Relaxed surfaces of C3Te3In2 (P-3m1)

Miller indices refer to the conventional cell with roughly a = 4.3 Å, c = 25.6 Å. A slab's termination, or an adsorbate's site, needn't be the most stable one. Unless it was free, the lattice is the bulk crystal's, which may come from another functional.

A (0001) slab (6 C, 4 In and 6 Te atoms), relaxed in r2SCAN+rVV10 with the first 6 atoms held:
16
Lattice="4.2767 0 0 -2.1384 3.7038 0 0 0 35.8858" pbc="T T F"
In 0 0 13.074
Te 2.138 1.235 14.561
Te 0 2.469 17.714
In 0 0 19.2
Te 2.138 1.235 21.007
In 2.138 1.235 23.723
Te 0 0 7.169
In 0 2.469 8.55
Te 0 2.469 11.267
Te 0 0 25.103
C 1.426 0 28.721
C 2.851 0 28.721
C -0.713 1.235 28.721
C 0.713 1.235 28.721
C -1.425 2.469 28.721
C 1.425 2.469 28.721

A (0001) slab (6 C, 4 In and 6 Te atoms), relaxed in r2SCAN+rVV10:
16
Lattice="4.2767 0 0 -2.1384 3.7038 0 0 0 36.3446" pbc="T T F"
Te 0 2.469 7.174
In 0 0 8.655
Te 2.138 1.235 10.465
In 2.138 1.235 13.18
Te 0 0 14.56
C 1.426 0 18.172
C 2.851 0 18.172
C -0.713 1.235 18.172
C 0.713 1.235 18.172
C -1.425 2.469 18.172
C 1.425 2.469 18.172
Te 0 0 21.784
In 0 2.469 23.165
Te 0 2.469 25.88
In 0 0 27.69
Te 2.138 1.235 29.171
